Relaxed surfaces of Li2CO4H2 (P21/c)

Miller indices refer to the conventional cell with roughly a = 10.2 Å, b = 5.0 Å, c = 6.1 Å, beta = 93.6°. A slab's termination, or an adsorbate's site, needn't be the most stable one. Unless it was free, the lattice is the bulk crystal's, which may come from another functional.

A (100) slab (8 C, 16 H, 16 Li and 32 O atoms), relaxed in r2SCAN+rVV10:
72
Lattice="4.9802 0 0 0 6.2457 0 0 0 33.7949" pbc="T T F"
H 4.554 1.126 6.953
H 2.917 4.249 6.953
O 4.375 1.099 7.894
O 3.095 4.222 7.894
H 0.252 0.693 8.337
H 2.238 3.816 8.337
Li 4.265 2.914 8.878
Li 3.206 6.037 8.878
O 1.333 0.091 9.141
O 1.157 3.214 9.141
C 1.713 2.754 10.207
C 0.777 5.877 10.207
O 2.978 2.592 10.261
O 4.493 5.714 10.261
O 0.978 2.48 11.241
O 1.512 5.603 11.241
Li 4.09 2.342 11.752
Li 3.38 5.465 11.752
Li 1.612 1.031 12.374
Li 0.878 4.154 12.374
O 3.465 0.885 12.902
O 4.005 4.007 12.902
C 4.218 0.666 13.939
O 0.498 0.816 13.851
C 3.253 3.789 13.939
O 1.992 3.939 13.851
O 3.68 0.284 15.046
O 3.79 3.407 15.046
Li 1.782 0.414 15.215
Li 0.708 3.537 15.215
H 2.577 2.558 15.89
H 4.893 5.681 15.89
O 1.721 2.165 16.208
O 0.77 5.288 16.208
H 4.152 1.18 16.626
H 3.318 4.303 16.626
H 1.662 2.335 17.169
H 0.828 5.458 17.169
O 4.211 1.35 17.586
O 3.26 4.473 17.586
H 0.087 0.957 17.905
H 2.403 4.08 17.905
Li 4.272 3.101 18.579
Li 3.198 6.224 18.579
O 1.3 0.109 18.749
O 1.19 3.231 18.749
O 2.988 2.699 19.944
C 1.728 2.849 19.856
O 4.482 5.822 19.944
C 0.762 5.972 19.856
O 0.975 2.63 20.893
O 1.515 5.753 20.893
Li 4.103 2.484 21.421
Li 3.368 5.607 21.421
Li 1.6 1.173 22.043
Li 0.89 4.296 22.043
O 3.468 1.035 22.554
O 4.002 4.158 22.554
O 0.487 0.924 23.534
O 2.003 4.046 23.534
C 4.203 0.761 23.588
C 3.267 3.884 23.588
O 3.648 0.301 24.654
O 3.823 3.424 24.654
Li 1.775 0.601 24.917
Li 0.716 3.724 24.917
H 2.742 2.822 25.458
H 4.729 5.945 25.458
O 1.885 2.416 25.901
O 0.605 5.539 25.901
H 2.063 2.389 26.842
H 0.427 5.512 26.842
